Relaxed surfaces of CdIn2Se4 (R-3m)

Miller indices refer to the conventional cell with roughly a = 4.1 Å, c = 39.4 Å. A slab's termination, or an adsorbate's site, needn't be the most stable one. Unless it was free, the lattice is the bulk crystal's, which may come from another functional.

A (0001) slab (CdIn2Se4), relaxed in r2SCAN+rVV10:
7
Lattice="4.1188 0 0 -2.0594 3.567 0 0 0 24.6165" pbc="T T F"
Se 0 0 7.187
In 2.059 1.189 8.376
Se 2.059 1.189 10.879
Cd 0 0 12.308
Se 0 2.378 13.737
In 0 2.378 16.241
Se 0 0 17.43
